Relaxed structures: amorphous Zn41Ge30Sn29 oxide

A learned potential made each cell by melting and quenching, and DFT then relaxed it at 0 K.

A cell of the glass, with its volume free (Ge12O62Sn11Zn16), relaxed in r2SCAN+rVV10:
101
Lattice="10.7683 0 0 0 10.7683 0 0 0 10.7683" pbc="T T T"
O 7.44 3.305 0.019
Ge 0.759 8.817 0.12
O 0.71 10.622 0.141
Ge 9.153 3.998 0.202
Sn 5.946 8.286 0.395
O 3.588 1.003 0.633
O 6.206 0.672 0.718
O 9.832 8.69 0.696
O 8.583 5.654 0.801
O 2.417 8.451 0.784
Zn 2.675 2.941 0.932
O 4.475 3.644 1.079
O 8.648 0.422 1.488
Zn 10.596 1.053 1.463
O 9.553 3.082 1.65
O 6.281 5.008 1.924
O 7.351 8.234 1.875
O 4.747 8.75 1.962
Zn 4.156 0.078 2.22
O 1.247 2.325 2.182
O 0.595 5.239 2.303
Ge 3.022 8.227 2.462
Sn 9.142 9.307 2.452
Zn 7.124 0.966 2.553
Ge 5.218 3.658 2.713
Sn 7.909 5.999 2.707
O -0.001 10.354 2.998
O 9.424 7.307 3.093
O 1.237 8.002 3.084
Sn 10.66 3.61 3.232
O 2.763 9.851 3.299
O 4.014 2.117 3.406
Ge 0.257 6.589 3.352
O 3.508 6.803 3.395
O 5.648 -0.001 3.475
O 6.534 2.642 3.484
Zn 6.245 8.824 3.578
Zn 2.174 1.578 3.686
O 8.903 4.686 3.88
O 6.702 6.796 4.049
O 8.008 9.878 4.093
O 4.649 4.48 4.181
Ge 1.08 9.589 4.312
O 9.657 2.246 4.388
O 1.39 3.169 4.847
Sn 4.927 6.374 4.808
Sn 5.233 1.348 4.901
Zn 7.975 3.209 4.947
O 0.581 5.848 4.901
O 1.451 0.461 5.08
O 5.057 8.372 5.125
O 10.509 8.725 5.102
Zn 3.106 3.925 5.355
O 2.255 8.709 5.666
O 7.045 1.204 5.764
Ge 8.135 10.546 5.757
Sn 0.101 1.744 5.927
Zn 1.872 6.85 5.913
O 4.192 0.033 6.149
O 3.462 5.733 6.223
Ge 3.893 9.09 6.167
O 4.327 2.589 6.31
Zn 10.232 5.123 6.307
O 9.61 0.308 6.469
O 8.716 6.252 6.55
O 7.186 3.824 6.657
Zn 9.924 7.912 6.656
O 7.534 9.262 6.846
O 5.896 6.264 6.851
O 10.181 3.382 7.035
Zn 3.082 1.312 7.22
Ge 7.417 5.447 7.365
O 0.615 6.507 7.405
O 1.228 1.646 7.633
Zn 5.783 2.905 7.701
O 4.01 8.186 7.709
Sn 4.365 6.149 8.182
O 9.579 8.228 8.508
Ge 8.143 9.208 8.537
Sn 0.226 3.014 8.85
O 3.501 0.455 8.895
O 4.955 4.313 8.87
O 8.363 0.062 9.009
Ge 1.235 6.891 8.987
O 6.011 1.617 9.143
O 7.465 5.442 9.118
O 2.671 5.933 9.134
O 1.499 8.704 9.122
Zn 3.325 9.205 9.248
O 10.203 4.657 9.693
O 7.395 8.214 9.794
Zn 1.974 0.859 10.023
O 1.801 2.8 10.007
O 5.023 9.628 10.028
O 9.593 2.195 10.051
Ge 4.877 0.673 10.166
Zn 9.118 7.051 10.23
O 5.168 6.606 10.322
Sn 7.808 1.278 10.397
O 0.378 6.947 10.494
Sn 6 4.744 10.572

A cell of the glass, with its volume free (Ge11O60Sn11Zn16), relaxed in r2SCAN+rVV10:
98
Lattice="10.7147 0 0 0 10.7147 0 0 0 10.7147" pbc="T T T"
O 9.505 0.37 0.031
O 6.59 2.035 0.143
Zn 1.577 3.605 0.081
Sn 8.799 8.85 0.105
O 10.303 7.579 0.385
O 5.517 4.254 0.503
O 4.661 7.343 0.524
Ge 4.83 2.626 0.591
Zn 4.135 5.516 0.825
Ge 0.334 0.651 0.891
Sn 6.902 0.386 1.223
Zn 7.255 3.682 1.201
O 8.639 4.909 1.219
O 0.633 5.132 1.163
O 0.62 2.304 1.311
O 2.113 8.019 1.291
O 3.286 3.22 1.42
O 5.695 9.588 1.7
Sn 3.901 8.737 1.755
O 8.244 9.504 1.902
O 5.164 1.443 2.042
Sn 1.3 6.575 2.449
O 0.151 10.462 2.386
O 8.123 1.439 2.478
O 3.094 5.619 2.473
Zn 10.604 3.63 2.557
O 3.037 10.37 2.659
Zn 8.618 5.73 3.035
O 6.73 3.566 3.15
Ge 3.015 3.917 3.186
O 6.991 6.669 3.197
O 10.203 6.792 3.195
Zn 6.618 8.484 3.15
Ge 4.027 0.967 3.291
Sn 9.106 10.568 3.445
O 4.502 8.084 3.569
O 2.887 2.179 3.709
O 9.215 3.983 3.845
Zn 5.962 5.239 3.801
O 1.366 4.188 3.864
Ge 8.021 2.65 4.037
O 1.774 7.859 4.001
Zn 1.348 10.049 3.972
O 7.233 10.109 4.138
O 4.282 4.412 4.426
O 9.392 1.493 4.611
Zn 10.385 7.676 4.836
O 10.233 9.612 4.797
Ge 3.321 8.138 4.89
O 4.613 0.676 4.984
O 1.259 0.944 5.446
O 7.008 2.148 5.517
Zn 1.22 2.97 5.456
O 2.74 9.696 5.474
O 6.095 5.932 5.847
O 8.292 7.626 5.794
Sn 6.536 0.125 5.858
Ge 2.969 0.767 6.042
O 5.604 8.988 6.04
Zn 10.124 0.428 6.121
O 3.501 6.925 6.064
Sn 4.301 5.11 6.331
Ge 6.588 7.56 6.279
O 2.99 2.521 6.439
O 0.133 7.318 6.618
O 0.03 3.753 6.866
O 8.272 10.468 6.905
Zn 0.553 5.599 7.287
Zn 6.729 2.868 7.423
O 2.559 5.063 7.5
O 5.101 3.842 7.645
Sn 9.17 7.734 7.623
O 5.909 0.868 7.734
O 3.159 0.193 7.797
O 10.506 1.012 8.028
O 7.06 7.747 8.014
O 8.455 2.43 8.337
Zn 3.266 3.182 8.301
Ge 10.415 2.88 8.367
O 4.639 6.672 8.536
O 9.587 6.054 8.612
Ge 4.631 0.358 8.824
Sn 8.603 0.44 8.777
Zn 1.57 0.647 8.863
Ge 2.981 6.194 8.877
O 9.569 9.198 8.92
O 1.517 2.579 9.031
O 1.673 7.292 8.965
Sn 5.817 7.861 9.668
O 4.671 9.565 9.675
O 4.105 1.759 9.846
O 10.255 3.81 9.852
O 2.965 4.911 10.074
O 7.293 10.177 10.055
Zn 1.235 8.497 10.335
Sn 9.793 5.64 10.555
O 7.51 7.371 10.594
O 1.461 10.463 10.552

A cell of the glass, with its volume free (Ge12O61Sn11Zn15), relaxed in r2SCAN+rVV10:
99
Lattice="10.7743 0 0 0 10.7743 0 0 0 10.7743" pbc="T T T"
O 3.802 7.358 0.216
O 1.337 6.52 0.328
O 8.398 9.595 0.263
O 5.045 10.164 0.317
O 1.698 9.51 0.366
O 2.927 1.495 0.501
Sn 9.782 2.437 0.535
O 8.527 6.7 0.604
O 5.335 2.427 0.805
O 10.676 0.575 0.931
O 0.738 3.371 0.933
O 6.156 5.128 0.977
Ge 4.666 0.858 1.235
O 8.216 1.32 1.266
Zn 7.301 8.322 1.286
Ge 7.894 5.276 1.368
Ge 2.751 6.429 1.397
O 3.288 4.76 1.462
O 8.896 3.926 1.579
Zn 4.28 8.834 1.747
Sn 1.661 0.135 1.821
Zn 9.281 10.341 1.908
Sn 5.003 3.873 2.169
O 3.579 10.673 2.354
Zn 1.833 3.452 2.494
O 5.867 8.052 2.523
O 5.875 0.616 2.712
Ge 7.32 1.616 2.741
O 2.984 7.529 2.727
O 8.86 8.656 2.723
O 7.759 5.987 3.028
O 1.276 1.681 3.125
O 6.796 3.214 3.202
O 3.834 2.702 3.361
Ge 8.954 7.215 3.646
O 1.147 9.897 3.559
O 10.411 6.304 3.745
O 8.487 0.799 3.81
O 5.056 5.08 3.81
O 1.909 4.713 3.998
Sn 5.986 6.777 4.014
Zn 4.493 0.992 4.27
Zn 2.543 8.643 4.326
Ge 0.977 5.908 4.828
Sn 1.159 0.702 4.875
O 4 9.929 4.857
Zn 6.203 3.772 4.993
O 7.744 7.323 4.986
Zn 3.219 3.518 5.074
O 4.779 7.535 5.425
Ge 8.895 0.598 5.534
O 1.619 7.391 5.498
O 6.861 9.795 5.486
O 10.36 1.559 5.688
O 5.452 2.152 5.681
O 2.668 1.661 5.842
O 9.501 9.737 5.836
Ge 5.247 9.262 5.937
O 6.384 5.226 6.179
O 0.483 5.036 6.33
O 1.587 10.092 6.357
O 3.419 4.708 6.55
Sn 8.053 8.535 6.589
O 9.71 7.25 6.654
Zn 0.479 8.541 6.827
O 7.961 1.269 6.862
O 8.773 4.208 6.953
Zn 4.657 6.246 7.01
O 4.881 10.646 7.165
Ge 9.749 5.624 7.422
Sn 2.893 0.33 7.469
Sn 5.997 1.608 7.518
O 5.98 8.371 7.476
Ge 7.023 4.806 7.796
Sn 1.996 5.127 7.816
Zn 9.021 2.556 8.106
O 2.914 6.792 8.345
O 6.904 3.123 8.437
O 8.207 6.05 8.413
O 8.51 9.027 8.483
O 4.087 1.774 8.567
O 5.552 5.482 8.603
O 0.238 5.724 8.706
O 0.586 8.819 8.767
O 3.38 9.468 8.812
O 1.599 1.135 8.851
O 6.634 0.237 9.063
Sn 5.34 9.392 9.207
O 9.508 0.853 9.317
O 2.263 3.898 9.403
Ge 8.264 10.451 9.529
O 9.749 3.478 9.646
Ge 2.749 2.243 9.681
Zn 8.225 7.48 9.671
Sn 2.122 8.045 9.761
Zn 0.44 10.517 9.754
O 6.334 7.973 10.205
Zn 5.34 6.255 10.296
Zn 0.446 4.794 10.447

A cell of the glass, with its volume free (Ge11O60Sn11Zn16), relaxed in r2SCAN+rVV10:
98
Lattice="10.5884 0 0 0 10.5884 0 0 0 10.5884" pbc="T T T"
O 8.338 7.095 0.103
O 8.467 3.639 0.309
O 6.973 1.412 0.548
O 1.053 3.157 0.524
O 3.457 0.413 0.596
O 5.93 5.893 0.69
O 3.251 4.79 0.799
O 0.778 7.15 0.827
Ge 0.075 0.199 0.973
Zn 5.228 0.98 0.974
Zn 7.925 5.456 1.001
O 9.552 9.463 1.061
Zn 5.557 7.708 1.321
Sn 5.127 4.224 1.458
O 3.434 7.714 1.516
O 9.85 1.576 1.738
Ge 1.971 3.985 1.709
Sn 7.986 2.38 1.998
O 5.24 9.772 2.042
O 4.505 2.42 2.119
O 1.299 10.298 2.113
Sn 3.149 9.716 2.216
O 9.444 5.282 2.314
Ge 0.177 6.418 2.263
O 6.848 3.985 2.496
O 1.646 5.484 2.72
O 1.866 2.832 3.068
Zn 9.536 9.061 3.101
O 5.475 7.057 3.243
O 7.604 8.623 3.218
O 6.988 0.963 3.289
Ge 6.426 9.921 3.339
O 4.229 4.649 3.413
Sn 3.489 6.612 3.432
Zn 0.027 1.897 3.556
O 10.521 7.461 3.63
O 3.538 0.515 3.864
O 8.755 2.778 3.873
O 2.957 8.569 3.904
Sn 3.685 2.552 3.969
O 10.199 10.52 4.149
Zn 9.079 4.678 4.169
Zn 5.818 4.706 4.737
Zn 7.192 2.102 4.907
Sn 6.708 7.45 4.869
O 5.673 9.371 4.872
O 7.603 5.557 5.092
O 5.333 2.852 5.248
O 2.591 6.159 5.168
O 0.122 4.648 5.284
Zn 0.664 6.588 5.271
Sn 3.663 9.727 5.417
O 0.296 1.943 5.521
Ge 0.349 0.108 5.704
O 5.258 6.351 5.778
O 8.136 8.412 5.819
O 2.732 3.009 5.883
O 7.559 0.916 6.345
Ge 0.998 3.496 6.316
O 0.412 8.279 6.257
O 1.984 10.459 6.27
O 4.584 0.611 6.503
O 3.526 8.258 6.819
Sn 3.595 6.165 6.938
Ge 9.374 8.469 7.013
O 9.887 10.345 7.077
Ge 6.215 0.224 7.214
Zn 7.877 5.332 7.175
O 9.534 6.464 7.245
Sn 4.226 2.53 7.303
Zn 9.134 1.681 7.359
O 1.658 5.168 7.395
O 4.533 4.454 7.601
Zn 1.759 8.84 7.635
O 6.168 9.201 7.742
O 0.192 2.917 7.802
O 7.858 3.524 7.77
Ge 0.333 6.01 8.265
O 5.814 1.55 8.397
O 6.767 6.434 8.37
O 2.935 2.01 8.736
O 8.774 8.652 8.702
Zn 4.563 8.616 8.753
O 0.979 7.513 8.923
O 3.798 6.693 8.966
O 2.885 9.619 9.018
O 8.986 1.636 9.321
Zn 5.334 5.403 9.302
Ge 7.335 7.765 9.385
Sn 7.187 2.65 9.477
O 10.318 5.13 9.611
Ge 2.561 0.604 9.671
Sn 10.227 3.165 9.765
O 0.807 0.663 10.012
O 5.546 3.598 10.127
O 5.972 8.537 10.199
Zn 10.016 8.049 10.32
Zn 2.534 6.829 10.502

A cell of the glass, with its volume free (Ge11O59Sn11Zn15), relaxed in r2SCAN+rVV10:
96
Lattice="10.5348 0 0 0 10.5348 0 0 0 10.5348" pbc="T T T"
O 9.367 5.765 0.335
O 6.892 7.104 0.276
O 5.353 9.14 0.349
Ge 7.167 8.978 0.476
O 9.964 0.21 0.572
Ge 7.198 3.531 0.873
O 2.219 1.282 1.035
O 0.762 3.96 1.03
O 0.389 8.289 1.017
O 7.239 0.165 1.114
Zn 0.644 6.334 1.054
Ge 4.113 10.384 1.075
Zn 3.933 7.372 1.165
O 2.443 6.144 1.512
O 8.403 8.528 1.728
Ge 1.581 2.69 1.88
Sn 8.263 6.512 1.863
O 3.339 9.081 1.933
O 4.847 1.025 2.16
O 7.18 4.786 2.188
O 7.475 2.458 2.329
Sn 10.048 9.705 2.323
O 3.038 3.539 2.55
O 9.997 6.117 2.913
O 4.589 6.427 2.909
Sn 6.724 0.614 3.045
O 0.441 2.201 3.097
O 1.135 10.28 3.198
Sn 2.803 5.492 3.307
Zn 4.19 2.337 3.48
O 7.335 7.078 3.571
O 8.653 0.138 3.721
Zn 2.543 9.119 3.748
Ge 7.093 3.648 3.793
Zn 10.182 3.583 4.087
Ge 5.832 6.514 4.131
O 1.861 7.258 4.132
O 5.814 9.732 4.088
O 9.886 8.545 4.165
O 5.998 2.271 4.261
O 1.208 4.716 4.35
Ge 0.096 6.929 4.354
Zn 1.055 0.984 4.681
O 6.082 4.842 4.737
O 8.505 3.912 4.771
O 3.011 2.271 5.068
O 3.538 4.91 5.183
Ge 8.99 9.785 5.3
O 2.62 10.257 5.437
O 5.146 7.401 5.507
Ge 2.068 3.791 5.68
O 0.576 2.726 5.8
O 10.067 6.3 5.883
O 7.975 8.499 6.026
Sn 6.044 9.194 6.001
O 7.402 0.38 6.109
O 10.403 10.439 6.122
Ge 3.556 1.054 6.409
Zn 5.316 3.949 6.379
Zn 3.571 6.561 6.377
Zn 8.373 4.679 6.748
Zn 1.552 9.459 7.038
O 4.664 10.255 6.97
O 4.587 2.351 7.14
O 7.108 3.222 7.095
O 2.099 7.522 7.117
O 2.015 4.655 7.267
Zn 0.069 1.805 7.389
O 2.188 1.224 7.515
Ge 7.426 1.541 7.461
Sn 0.587 6.254 7.613
O 4.649 5.339 7.755
O 7.493 6.065 7.88
Zn 8.21 7.886 7.898
O 9.845 4.709 8.018
O 6.005 8.319 8.065
O 8.973 1.263 8.22
O 10.12 7.865 8.32
O 6.469 1.066 8.909
Zn 5.278 9.955 8.865
Sn 5.946 6.457 9.007
O 1.297 10.01 9.001
Zn 5.132 2.502 9.108
Sn 3.108 4.953 9.126
O 0.553 2.49 9.205
Sn 2.121 1.338 9.54
O 1.285 5.705 9.517
O 8.218 9.216 9.552
O 3.332 3.092 9.661
O 3.905 0.388 9.911
Sn 10.186 4.135 9.905
Sn 10.307 9.136 9.869
O 4.21 6.435 10.011
Zn 8.438 1.037 10.158
O 5.931 3.891 10.309
O 8.577 3.02 10.474

A cell of the glass, with its volume free (Ge12O62Sn11Zn16), relaxed in r2SCAN+rVV10:
101
Lattice="10.7487 0 0 0 10.7487 0 0 0 10.7487" pbc="T T T"
O 8.824 1.592 0.124
Zn 7.536 0.075 0.177
Ge 4.869 2.036 0.252
O 1.287 10.186 0.315
O 0.678 7.582 0.507
Ge 10.645 5.999 0.559
Zn 2.693 4.346 0.817
O 3.368 7.991 0.813
O 6.49 7.738 0.865
O 6.272 1.451 1.088
O 9.012 6.486 1.102
O 0.81 4.69 1.277
O 4.16 3.192 1.411
Ge 4.984 8.268 1.62
Sn 8.421 8.397 1.603
O 7.769 4.332 1.747
Zn 8.323 2.424 1.867
Sn 1.243 8.985 2.009
O 4.814 9.94 2.012
O 7.718 10.166 2.063
O 10.091 8.955 2.78
O 9.978 2.57 2.945
Ge 8.337 5.54 2.903
Sn 6.155 0.282 2.997
O 2.853 4.962 3.012
O 4.854 7.225 3.044
O 2.153 10.361 3.007
O 7.744 7.202 3.129
Sn 0.633 3.894 3.151
O 10.075 5.539 3.231
O 1.469 7.369 3.219
O 2.067 2.418 3.262
Sn 3.907 3.303 3.46
O 7.553 1.668 3.571
O 4.991 1.732 3.809
Sn 3.194 6.784 3.945
Sn 1.743 0.719 4.537
O 7.825 5.006 4.542
Zn 0.028 6.792 4.522
O 6.119 9.625 4.548
Zn 9.354 1.765 4.6
O 5.303 4.382 4.654
Zn 9.749 9.507 4.674
Zn 6.542 2.809 4.798
Zn 7.074 7.828 4.815
O 0.844 4.698 4.98
O 3.061 8.333 5.274
O 9.009 7.769 5.426
O 3.532 0.409 5.507
O 0.477 1.851 5.535
O 3.18 3.06 5.587
O 0.774 9.941 5.61
O 8.913 0.148 5.671
O 3.31 5.742 5.72
O 5.569 7.163 5.877
O 8.364 2.813 6.039
Sn 4.69 9.276 5.961
Ge 2.126 4.423 6.092
Ge 8.326 4.529 6.144
Ge 5.16 5.442 6.129
O 0.597 7.087 6.365
Zn 7.233 0.677 6.538
Ge 4.016 1.755 6.564
O 5.737 2.047 6.582
Sn 1.68 8.703 6.929
Zn 10.411 0.789 7.033
O 6.801 4.929 6.977
O 9.527 5.427 7.048
Ge 9.504 7.311 7.1
O 6.023 10.005 7.243
O 3.38 9.605 7.548
O 1.704 4.505 7.732
O 4.602 4.69 7.697
O 10.307 8.74 7.883
O 3.06 1.881 7.997
O 7.997 7.589 8.051
O 8.386 0.611 8.237
O 10.317 2.443 8.424
Zn 10.685 4.316 8.39
Zn 7.793 9.481 8.363
O 0.853 10.71 8.543
Ge 6.132 4.264 8.661
Zn 3.143 3.851 8.909
O 7.755 3.47 9.045
O 1.802 7.946 8.965
Zn 4.812 9.874 8.98
O 4.621 7.793 9.076
Ge 8.802 2.035 9.184
O 5.086 3.079 9.578
Zn 6.496 7.509 9.588
Sn 2.096 1.021 9.671
O 9.983 5.35 9.829
O 6.465 5.57 9.774
Sn 0.2 9.095 9.757
O 6.525 9.674 9.825
Ge 3.198 7.261 9.897
O 2.973 5.554 10.108
O 3.986 0.621 10.307
O 2.063 2.852 10.305
Zn 8.074 4.993 10.625
O 9.136 9.163 10.584
